Relaxed structures from a DFT study of interstitial H near the interface of SiO2 on 4H-SiC(1-100)

They can include metastable forms and reference structures, such as a clean host or a free molecule. Learned potentials proposed many of the starting structures, and made any amorphous part.

A periodic cell (C80H5O69Si112, charge -1), relaxed in r2SCAN:
266
Lattice="12.3112 0 0 0 10.0772 0 -0.1149 0.7693 25.09" pbc="T T T"
Si 7.631 5.172 0.177
Si 4.539 5.288 0.176
C 7.768 7.077 0.208
C 1.504 7.204 0.239
C 4.617 7.202 0.16
H 3.05 10.04 0.177
Si 10.762 5.154 0.344
Si 1.491 5.313 0.324
C 10.751 7.046 0.364
Si 6.108 2.7 1.138
Si 3.038 2.795 1.129
C 9.164 4.55 1.121
C 6.087 4.583 1.052
Si 3.069 7.775 1.134
Si 6.174 7.779 1.06
Si -0.004 2.668 1.166
Si 9.197 2.706 1.224
C 0 4.552 1.179
C 3.047 4.689 1.19
Si 9.224 7.765 1.197
Si 12.291 7.775 1.178
C 3.057 9.642 1.201
C 6.181 9.663 1.161
C 9.206 9.661 1.177
C 12.246 9.654 1.194
Si 1.511 0.205 2.044
Si 4.607 0.213 2.024
C 1.54 2.098 2.034
C 4.564 2.111 2.006
Si 7.678 0.197 2.09
Si 10.735 0.196 2.097
C 7.647 2.094 2.066
C 10.754 2.091 2.073
Si 6.123 5.223 2.875
Si 9.192 5.218 2.912
C -0.015 7.112 2.939
C 3.066 7.147 2.92
C 6.16 7.123 2.856
C 9.22 7.115 2.946
Si 12.293 5.211 2.951
Si 3.058 5.259 2.952
Si 1.525 2.714 3.82
Si 4.584 2.715 3.8
Si 7.664 2.711 3.829
Si 10.753 2.71 3.836
C 1.523 4.604 3.841
C 4.598 4.606 3.805
C 7.657 4.599 3.798
C 10.738 4.597 3.814
Si 7.677 7.74 3.813
Si 10.759 7.739 3.837
Si 1.524 7.754 3.825
Si 4.615 7.758 3.787
C 1.512 9.642 3.821
C 4.608 9.647 3.804
C 7.681 9.629 3.844
C 10.747 9.627 3.852
Si -0.019 0.189 4.723
Si 3.06 0.189 4.701
Si 6.137 0.191 4.71
Si 9.215 0.186 4.735
C -0.018 2.087 4.709
C 3.057 2.085 4.699
C 6.125 2.085 4.689
C 9.211 2.083 4.716
Si 1.517 5.229 5.618
Si 4.601 5.229 5.585
Si 7.671 5.228 5.586
Si 10.747 5.227 5.597
C 1.522 7.124 5.605
C 4.61 7.126 5.571
C 7.68 7.12 5.587
C 10.758 7.119 5.606
Si -0.023 2.707 6.486
Si 3.054 2.706 6.475
Si 6.135 2.705 6.462
Si 9.219 2.706 6.494
C 3.064 4.597 6.492
C 6.133 4.593 6.461
C 9.215 4.596 6.479
C 12.279 4.597 6.493
Si -0.02 7.743 6.505
Si 3.07 7.743 6.485
Si 6.145 7.746 6.475
Si 9.219 7.744 6.492
C -0.02 9.631 6.494
C 3.058 9.632 6.476
C 6.143 9.633 6.477
C 9.223 9.632 6.5
C 4.6 2.077 7.327
C 1.508 2.079 7.356
C 7.674 2.08 7.353
C 10.761 2.087 7.392
Si 1.517 10.261 7.378
Si 4.601 10.259 7.358
Si 7.682 10.263 7.375
Si 10.761 10.265 7.397
Si 6.133 5.221 8.235
C 6.156 7.114 8.24
Si -0.036 5.222 8.282
Si 3.067 5.219 8.284
Si 9.22 5.225 8.265
C -0.026 7.116 8.285
C 3.074 7.114 8.266
C 9.223 7.118 8.265
Si 1.504 2.691 9.135
Si 4.603 2.698 9.09
Si 7.671 2.704 9.129
C 1.5 4.582 9.143
C 7.667 4.591 9.092
Si 4.634 7.729 9.145
C 4.609 9.612 9.118
C 7.691 9.63 9.142
Si 10.765 2.708 9.188
C 4.621 4.589 9.161
C 10.741 4.6 9.205
Si 1.526 7.738 9.156
Si 7.687 7.745 9.154
Si 10.742 7.743 9.188
C 1.512 9.624 9.151
C 10.765 9.632 9.171
C 3.064 2.042 9.918
C 6.122 2.068 9.965
C 9.209 2.075 10.016
Si 3.073 10.223 10.012
Si 6.139 10.263 10
Si 9.227 10.269 10.05
C -0.004 2.089 10.104
Si -0.015 10.262 10.084
Si 7.658 5.226 10.845
Si 1.502 5.222 10.918
C 1.531 7.115 10.926
C 4.679 7.103 10.924
C 7.694 7.127 10.933
Si 4.662 5.208 10.984
Si 10.736 5.246 11.019
C 10.724 7.139 10.993
Si 3.067 2.682 11.64
Si 6.061 2.663 11.739
C 3.047 4.573 11.728
Si 9.223 2.679 11.792
C 9.138 4.555 11.764
Si -0.015 7.748 11.811
Si 3.125 7.68 11.779
Si 6.185 7.8 11.828
C 3.088 9.548 11.782
C 6.151 9.669 11.758
C 9.231 9.688 11.837
Si 0.011 2.738 11.93
C 6.222 4.542 11.852
C -0.028 4.635 11.923
Si 9.187 7.811 11.878
C -0.019 9.609 11.872
C 1.632 2.01 12.635
C 4.517 2.075 12.602
C 7.622 2.114 12.63
C 10.75 2.082 12.709
Si 1.578 10.194 12.667
Si 4.599 10.276 12.656
Si 7.655 10.327 12.678
Si 10.771 10.288 12.795
O 8.715 4.96 13.125
O 3.295 6.895 13.222
O -0.041 7.082 13.309
Si 3.031 5.29 13.445
Si 7.173 4.455 13.522
O 6.393 7.493 13.452
O 8.986 7.559 13.509
Si 0.113 5.482 13.618
H 10.682 2.473 13.735
O 7.361 2.848 13.878
O 2.137 2.424 13.951
H 4.626 9.764 14.039
O 1.595 5.197 14.182
O 1.694 9.634 14.179
O 7.623 9.711 14.188
Si 3.798 2.694 14.28
O 4.079 4.374 14.262
Si 7.661 8.082 14.335
O 10.818 9.851 14.376
O 11.406 5.077 14.801
O 6.706 5.178 14.847
O 4.707 1.955 15.383
Si 1.717 8.938 15.634
H 2.862 3.006 15.741
O 2.746 7.683 15.733
O 7.665 7.807 15.926
O 0.186 8.48 15.941
Si 11.186 9.439 15.909
Si 6.083 5.164 16.348
Si 11.371 4.694 16.378
O 5.091 6.457 16.407
O 11.061 3.106 16.486
O 9.938 8.743 16.632
Si 4.061 2.887 16.726
O 2.202 10.056 16.699
O 11.584 0.632 16.815
O 5.418 3.812 16.837
Si 3.968 7.523 16.808
O 4.568 9.039 17.044
O 0.488 4.974 17.119
O 10.123 5.449 17.071
Si 8.493 8.357 17.241
O 7.389 5.266 17.272
Si 11.805 2.061 17.474
O 3.126 4.069 17.551
Si 3.525 10.177 17.646
O 1.037 2.492 17.655
O 4.015 1.613 17.791
Si 1.584 4.017 17.908
Si 8.783 5.528 17.982
O 7.739 9.627 17.965
O 3.256 7.106 18.212
O 8.679 7.14 18.333
O 11.178 2.17 18.962
O 8.887 4.363 19.135
O 3.141 9.613 19.136
O 1.532 4.408 19.468
Si 3.289 8.043 19.529
Si 7.978 10.219 19.485
O 9.561 9.836 19.623
O 7.835 1.8 19.755
O 4.754 7.822 20.182
Si 8.525 3.252 20.286
O 2.026 7.613 20.435
O 11.642 8.166 20.357
O 6.985 9.328 20.471
Si 11.276 2.168 20.574
Si 10.635 9.395 20.744
Si 1.089 4.373 20.989
O 9.854 2.755 21.069
Si 0.571 7.377 21.09
Si 6.078 8.081 21.058
O 11.517 10.718 21.077
O 0.115 3.1 21.217
O 0.309 5.784 21.232
O 6.905 6.685 21.22
O 7.765 4.191 21.419
O 9.631 9.002 21.945
O 2.402 4.161 21.966
Si 7.778 5.659 22.139
O 9.217 6.442 22.339
O 5.51 8.341 22.548
O 0.605 7.994 22.572
Si 9.356 7.904 23.061
O 2.952 8.978 23.116
Si 2.742 4.522 23.498
Si 4.488 8.936 23.618
O 7.302 5.482 23.701
Si 1.423 8.832 23.651
O 0.812 10.356 23.709
O 4.975 10.504 23.742
O 4.099 5.427 23.757
O 7.658 0.909 23.859
O 10.512 0.882 23.893
O 1.464 5.445 23.919
O 7.989 8.258 23.91
H 10.709 5.504 24.025
O 10.639 8.133 24.035
Si 6.183 1.125 24.556
Si 11.998 1.065 24.569
Si 9.084 1.213 24.599
O 2.863 3.274 24.574
O 5.97 2.735 24.748
O -0.088 2.683 24.772
O 9.092 2.836 24.813

A periodic cell (C80H5O69Si112, charge -1), relaxed in r2SCAN:
266
Lattice="12.3112 0 0 0 10.0772 0 -0.1149 0.7693 25.09" pbc="T T T"
Si 7.636 5.171 0.18
Si 4.532 5.286 0.166
C 7.77 7.078 0.202
C 1.495 7.196 0.239
C 4.612 7.2 0.155
H 3.04 10.037 0.176
Si 1.486 5.304 0.309
Si 10.757 5.153 0.352
C 10.749 7.046 0.379
C 6.083 4.584 1.048
Si 6.101 2.7 1.136
Si 3.03 2.796 1.102
C 9.161 4.549 1.135
Si 3.062 7.77 1.128
Si 6.169 7.778 1.053
Si 9.191 2.706 1.232
Si 12.3 2.663 1.165
C -0.003 4.548 1.18
C 3.041 4.687 1.184
Si 9.219 7.765 1.202
Si 12.289 7.77 1.187
C 3.049 9.639 1.201
C 12.239 9.65 1.197
C 6.173 9.662 1.162
C 9.198 9.661 1.184
Si 1.504 0.204 2.043
Si 4.598 0.212 2.022
C 1.536 2.097 2.03
C 4.553 2.111 2
Si 7.669 0.196 2.092
Si 10.729 0.194 2.1
C 7.637 2.094 2.072
C 10.748 2.089 2.08
Si 6.115 5.223 2.873
Si 9.185 5.218 2.92
Si 3.05 5.257 2.947
C 3.058 7.146 2.92
C 6.153 7.123 2.855
C 12.29 7.111 2.949
Si 12.288 5.209 2.953
C 9.211 7.115 2.954
Si 1.519 2.713 3.817
Si 4.572 2.716 3.797
Si 7.653 2.712 3.833
Si 10.744 2.71 3.842
C 1.516 4.603 3.846
C 4.589 4.607 3.807
C 7.647 4.6 3.805
C 10.731 4.598 3.823
Si 7.666 7.741 3.816
Si 10.751 7.738 3.843
Si 1.518 7.754 3.829
Si 4.606 7.758 3.785
C 1.504 9.642 3.825
C 4.598 9.648 3.807
C 7.67 9.63 3.85
C 10.739 9.628 3.859
Si 3.051 0.19 4.704
Si 6.125 0.192 4.713
Si 9.205 0.187 4.74
Si 12.283 0.19 4.728
C 3.048 2.086 4.705
C 6.113 2.086 4.695
C 9.2 2.085 4.723
C 12.286 2.087 4.715
Si 1.507 5.23 5.622
Si 4.589 5.231 5.588
Si 7.657 5.23 5.591
Si 10.736 5.229 5.605
C 1.512 7.125 5.613
C 4.598 7.128 5.575
C 7.666 7.122 5.594
C 10.746 7.12 5.616
Si 3.043 2.708 6.481
Si 6.121 2.707 6.468
Si 9.205 2.708 6.501
Si 12.277 2.709 6.492
C 3.053 4.599 6.502
C 6.119 4.595 6.472
C 9.201 4.598 6.489
C 12.269 4.599 6.503
Si -0.031 7.745 6.511
Si 3.058 7.745 6.491
Si 6.132 7.748 6.481
Si 9.205 7.746 6.498
C -0.031 9.633 6.503
C 3.047 9.634 6.485
C 6.129 9.636 6.486
C 9.21 9.635 6.51
C 4.587 2.08 7.34
C 1.497 2.082 7.367
C 7.659 2.083 7.365
C 10.747 2.09 7.4
Si 1.506 10.264 7.386
Si 4.587 10.262 7.367
Si 7.667 10.266 7.382
Si 10.749 10.268 7.404
Si 6.118 5.225 8.246
Si 3.052 5.223 8.296
Si 9.203 5.228 8.274
Si 12.261 5.226 8.292
C 3.059 7.118 8.278
C 6.14 7.118 8.25
C 9.206 7.122 8.274
C 12.272 7.119 8.295
Si 1.486 2.697 9.144
Si 4.589 2.704 9.1
Si 7.655 2.708 9.14
C 7.649 4.595 9.111
C 4.593 9.616 9.133
Si 10.747 2.712 9.193
C 1.487 4.588 9.161
C 4.606 4.594 9.181
C 10.724 4.604 9.214
Si 1.511 7.741 9.169
Si 4.619 7.732 9.157
Si 7.67 7.748 9.163
Si 10.727 7.747 9.194
C 1.5 9.629 9.164
C 7.673 9.634 9.153
C 10.753 9.637 9.181
C 3.05 2.046 9.932
C 6.102 2.073 9.986
C 9.191 2.078 10.028
Si 3.057 10.225 10.027
Si 6.123 10.264 10.013
C -0.023 2.095 10.111
Si -0.026 10.268 10.097
Si 9.211 10.272 10.056
Si 1.477 5.229 10.939
Si 7.639 5.231 10.866
C 1.515 7.122 10.945
C 4.661 7.111 10.941
C 7.675 7.131 10.945
Si 4.644 5.217 11.006
Si 10.717 5.253 11.027
C 10.707 7.147 10.997
Si 3.031 2.693 11.64
Si 6.051 2.676 11.754
Si 9.204 2.681 11.805
C 3.03 4.582 11.76
C 9.119 4.557 11.779
Si 3.107 7.69 11.795
Si -0.037 7.756 11.827
Si 6.17 7.798 11.85
C 3.069 9.562 11.808
C 6.131 9.672 11.777
C 9.214 9.691 11.84
Si -0.027 2.752 11.933
C -0.055 4.645 11.936
C 6.204 4.551 11.892
Si 9.172 7.814 11.884
C -0.025 9.62 11.889
C 4.498 2.082 12.637
C 7.599 2.112 12.646
C 1.592 2.041 12.65
C 10.726 2.083 12.723
Si 1.56 10.211 12.712
Si 4.584 10.27 12.678
Si 7.644 10.323 12.687
Si 10.755 10.287 12.799
O 8.713 4.94 13.15
O 3.291 6.912 13.242
O 12.221 7.098 13.323
Si 2.98 5.321 13.477
O 6.385 7.481 13.474
O 8.971 7.556 13.511
Si 7.181 4.449 13.57
Si 0.045 5.496 13.649
H 10.662 2.473 13.75
O 2.072 2.533 13.943
O 7.324 2.829 13.903
H 4.625 9.789 14.073
Si 3.71 2.75 14.19
O 1.542 5.243 14.183
O 1.727 9.693 14.236
O 7.605 9.709 14.196
O 3.985 4.374 14.347
Si 7.66 8.079 14.355
O 10.805 9.804 14.354
O 11.336 5.071 14.8
O 6.771 5.129 14.944
O 4.043 2.015 15.545
O 2.684 7.633 15.749
Si 1.756 8.966 15.689
O 7.676 7.816 15.944
Si 11.206 9.466 15.901
O 0.22 8.529 15.976
O 4.836 6.13 16.334
O 10.799 3.079 16.399
Si 11.093 4.688 16.386
Si 6.034 5.048 16.394
O 9.958 8.785 16.644
O 11.643 0.7 16.692
H 2.12 5.189 16.693
O 5.656 3.537 16.786
O 9.679 5.387 16.781
Si 3.874 7.309 16.813
O 2.402 10.015 16.754
Si 4.335 2.631 17.038
O 4.663 8.736 17.031
O 1.004 2.697 17.202
Si 11.807 2.171 17.293
Si 8.519 8.377 17.254
O -0.033 4.981 17.405
O 7.082 5.466 17.518
Si 1.628 4.192 17.647
O 3.235 3.5 17.726
Si 3.76 9.954 17.668
O 4.609 1.231 17.832
Si 8.613 5.561 17.971
O 7.748 9.644 17.967
O 3.221 6.973 18.26
O 8.712 7.166 18.349
O 11.353 2.147 18.848
O 8.817 4.364 19.073
O 3.293 9.487 19.154
O 1.641 4.46 19.295
Si 7.991 10.214 19.496
Si 3.345 7.92 19.565
O 9.573 9.83 19.625
O 7.857 1.793 19.781
O 4.819 7.658 20.181
Si 8.573 3.254 20.255
O 11.684 8.183 20.341
Si 11.389 2.183 20.448
O 2.079 7.606 20.498
O 6.993 9.303 20.467
Si 10.677 9.412 20.727
Si 1.185 4.393 20.807
O 9.967 2.799 20.926
O 11.556 0.665 21.024
O 0.247 3.094 21.076
O 0.345 5.763 21.132
Si 0.59 7.356 21.072
Si 6.113 8.037 21.062
O 6.976 6.671 21.253
O 7.863 4.176 21.438
O 2.447 4.222 21.891
O 9.689 9.009 21.947
Si 7.851 5.641 22.158
O 9.276 6.443 22.366
O 5.501 8.333 22.531
O 0.597 7.947 22.573
Si 9.392 7.919 23.064
O 2.941 8.971 23.12
Si 2.736 4.536 23.444
Si 1.406 8.81 23.64
Si 4.481 8.927 23.606
O 4.092 5.439 23.746
O 7.346 5.46 23.71
O 0.79 10.333 23.701
O 4.973 10.494 23.738
O 7.652 0.907 23.863
O 10.5 0.883 23.895
O 1.456 5.442 23.902
O 8.01 8.258 23.905
H 10.703 5.502 24.035
O 10.659 8.153 24.058
O 2.855 3.29 24.543
Si 6.175 1.121 24.554
Si 11.989 1.055 24.565
Si 9.075 1.213 24.604
O 5.963 2.731 24.748
O -0.095 2.673 24.776
O 9.083 2.835 24.821

A periodic cell (C80H5O69Si112, net moment 1 μB), relaxed in r2SCAN:
266
Lattice="12.3112 0 0 0 10.0772 0 -0.1149 0.7693 25.09" pbc="T T T"
Si 7.633 5.183 0.184
Si 4.54 5.295 0.17
C 7.77 7.088 0.203
C 1.501 7.199 0.236
C 4.616 7.209 0.151
H 3.046 10.047 0.172
Si 10.76 5.16 0.346
Si 1.49 5.309 0.31
C 10.752 7.053 0.369
Si 6.107 2.709 1.135
Si 3.038 2.8 1.119
C 6.085 4.594 1.051
C 9.163 4.558 1.125
Si 3.067 7.78 1.127
Si 6.173 7.79 1.052
Si -0.005 2.668 1.156
Si 9.195 2.714 1.223
C 0 4.554 1.172
C 3.045 4.694 1.181
Si 9.224 7.776 1.196
Si 12.292 7.778 1.18
C 3.054 9.648 1.196
C 6.178 9.673 1.158
C 9.203 9.671 1.176
C 12.245 9.656 1.19
Si 1.509 0.212 2.039
Si 4.603 0.221 2.02
C 1.539 2.105 2.028
C 4.562 2.119 2.002
Si 7.675 0.207 2.087
Si 10.734 0.204 2.093
C 7.644 2.104 2.066
C 10.754 2.099 2.07
Si 6.12 5.235 2.873
Si 9.191 5.229 2.913
Si 12.293 5.218 2.946
Si 3.055 5.268 2.945
C 6.158 7.134 2.852
C 9.217 7.126 2.946
C 12.296 7.12 2.941
C 3.064 7.156 2.916
Si 1.523 2.724 3.814
Si 4.58 2.727 3.796
Si 7.661 2.723 3.826
Si 10.751 2.721 3.832
C 1.521 4.614 3.839
C 4.595 4.618 3.804
C 7.654 4.611 3.799
C 10.737 4.608 3.814
Si 10.757 7.75 3.835
Si 1.523 7.765 3.822
Si 4.612 7.77 3.781
Si 7.674 7.753 3.81
C 7.678 9.641 3.844
C 1.509 9.653 3.82
C 4.605 9.658 3.802
C 10.745 9.639 3.851
Si -0.022 0.202 4.721
Si 3.057 0.202 4.697
Si 6.133 0.204 4.706
Si 9.213 0.199 4.732
C -0.02 2.099 4.709
C 3.053 2.098 4.698
C 6.122 2.098 4.689
C 9.209 2.097 4.715
Si 1.513 5.243 5.615
Si 4.596 5.244 5.582
Si 7.667 5.243 5.584
Si 10.745 5.242 5.595
C 1.519 7.138 5.606
C 4.606 7.141 5.571
C 7.676 7.135 5.588
C 10.754 7.133 5.608
Si -0.028 2.724 6.484
Si 3.05 2.722 6.471
Si 6.131 2.721 6.458
Si 9.216 2.722 6.49
C 3.059 4.613 6.494
C 6.128 4.609 6.464
C 9.211 4.612 6.481
C 12.276 4.613 6.497
Si -0.024 7.759 6.502
Si 3.065 7.759 6.481
Si 6.141 7.762 6.472
Si 9.215 7.76 6.49
C -0.024 9.647 6.497
C 3.054 9.648 6.478
C 6.138 9.649 6.479
C 9.22 9.648 6.503
C 4.595 2.095 7.326
C 1.503 2.097 7.358
C 7.671 2.097 7.353
C 10.757 2.105 7.397
Si 1.513 10.279 7.376
Si 4.596 10.276 7.354
Si 7.678 10.28 7.372
Si 10.757 10.283 7.397
Si 6.129 5.241 8.234
C 6.15 7.133 8.243
Si 3.06 5.239 8.282
Si 9.215 5.245 8.263
Si 12.268 5.242 8.283
C -0.032 7.135 8.289
C 3.067 7.134 8.27
C 9.217 7.138 8.268
Si 1.494 2.714 9.129
Si 4.601 2.721 9.08
Si 7.67 2.724 9.121
C 7.662 4.611 9.099
Si 4.628 7.748 9.143
C 4.603 9.632 9.122
C 7.687 9.649 9.146
Si 10.758 2.729 9.188
C 1.495 4.604 9.152
C 4.614 4.61 9.168
C 10.734 4.621 9.213
Si 1.519 7.759 9.156
Si 7.682 7.764 9.152
Si 10.737 7.764 9.187
C 1.507 9.646 9.157
C 10.762 9.653 9.178
C 3.06 2.064 9.913
C 6.117 2.086 9.959
C 9.201 2.095 10.023
Si 3.067 10.243 10.009
Si 6.135 10.279 9.995
C -0.009 2.113 10.111
Si -0.018 10.286 10.089
Si 9.222 10.289 10.05
Si 7.653 5.251 10.847
Si 1.489 5.251 10.921
C 1.523 7.142 10.937
C 4.669 7.129 10.93
C 7.686 7.149 10.938
Si 4.654 5.236 10.982
Si 10.725 5.273 11.022
C 10.717 7.166 10.999
Si 3.047 2.716 11.61
Si 6.078 2.692 11.711
C 3.041 4.604 11.748
Si 9.214 2.702 11.795
C 9.127 4.578 11.777
Si 3.116 7.713 11.779
Si -0.026 7.777 11.819
Si 6.178 7.816 11.832
C 3.081 9.584 11.794
C 6.144 9.69 11.763
C 9.226 9.709 11.843
Si -0.009 2.769 11.93
C 6.213 4.566 11.859
C -0.039 4.664 11.932
Si 9.18 7.832 11.882
C -0.015 9.641 11.89
C 1.623 2.064 12.641
C 4.528 2.104 12.587
C 7.61 2.131 12.633
C 10.738 2.104 12.715
Si 1.575 10.236 12.689
Si 4.599 10.291 12.653
Si 7.653 10.342 12.678
Si 10.765 10.309 12.8
O 8.704 4.958 13.151
O 3.285 6.942 13.235
O 12.241 7.114 13.322
Si 7.16 4.463 13.527
Si 2.994 5.35 13.456
O 6.381 7.506 13.461
O 8.972 7.576 13.515
Si 0.083 5.515 13.623
H 10.668 2.497 13.74
O 2.146 2.549 13.933
O 7.312 2.85 13.887
Si 3.791 2.792 14.121
H 4.632 9.836 14.059
O 1.568 5.258 14.201
O 1.738 9.722 14.217
O 7.608 9.732 14.193
O 4.018 4.421 14.326
Si 7.65 8.102 14.341
O 10.811 9.851 14.377
O 11.38 5.085 14.805
O 6.657 5.135 14.873
H 0.372 1.946 14.98
O 4.21 2.089 15.488
Si 1.755 9.019 15.668
O 2.778 7.753 15.751
O 7.629 7.822 15.935
Si 11.165 9.428 15.906
O 0.227 8.558 15.97
Si 11.31 4.696 16.375
Si 6.104 5.178 16.388
O 5.069 6.427 16.448
O 10.96 3.117 16.494
O 9.94 8.654 16.588
O 2.278 10.122 16.748
Si 3.981 7.541 16.833
O 11.438 0.617 16.859
Si 4.188 2.851 16.918
O 5.469 3.806 16.964
O 2.93 3.856 17.08
O 0.43 4.935 17.137
O 10.107 5.491 17.085
O 4.618 9.041 17.093
Si 8.491 8.36 17.241
O 7.407 5.28 17.291
Si 11.657 2.049 17.493
O 0.904 2.426 17.711
Si 3.583 10.165 17.723
Si 1.511 3.926 17.832
O 4.169 1.588 17.938
Si 8.79 5.553 18.027
O 7.775 9.659 17.956
O 3.255 7.112 18.223
O 8.656 7.162 18.358
O 11.018 2.181 18.963
O 8.904 4.385 19.166
O 3.179 9.607 19.192
O 1.795 4.332 19.369
Si 8.024 10.223 19.493
Si 3.336 8.028 19.561
O 9.598 9.809 19.611
O 7.897 1.806 19.78
O 4.821 7.796 20.145
Si 8.563 3.265 20.327
O 11.699 8.177 20.345
O 2.091 7.617 20.478
O 7.019 9.336 20.467
Si 11.276 2.182 20.562
Si 10.675 9.392 20.74
Si 1.205 4.353 20.874
O 0.199 3.098 21.045
O 11.537 0.658 21.056
O 9.898 2.807 21.133
O 0.39 5.752 21.058
Si 0.613 7.359 21.071
Si 6.117 8.088 21.063
O 6.94 6.695 21.233
O 7.774 4.196 21.437
O 2.446 4.166 21.935
O 9.673 8.993 21.937
Si 7.801 5.665 22.159
O 9.244 6.441 22.348
O 5.5 8.36 22.527
O 0.619 7.914 22.576
Si 9.378 7.909 23.064
O 2.942 8.978 23.11
Si 2.751 4.525 23.484
Si 1.412 8.807 23.643
Si 4.48 8.945 23.611
O 4.102 5.436 23.749
O 7.311 5.489 23.71
O 0.778 10.323 23.683
O 4.969 10.512 23.737
O 7.652 0.916 23.856
O 10.502 0.887 23.886
O 1.465 5.438 23.9
O 8.003 8.26 23.901
H 10.704 5.51 24.027
O 10.656 8.145 24.041
Si 6.177 1.134 24.552
Si 11.991 1.055 24.562
Si 9.077 1.222 24.597
O 2.866 3.278 24.561
O 5.967 2.744 24.745
O -0.085 2.674 24.764
O 9.087 2.845 24.811
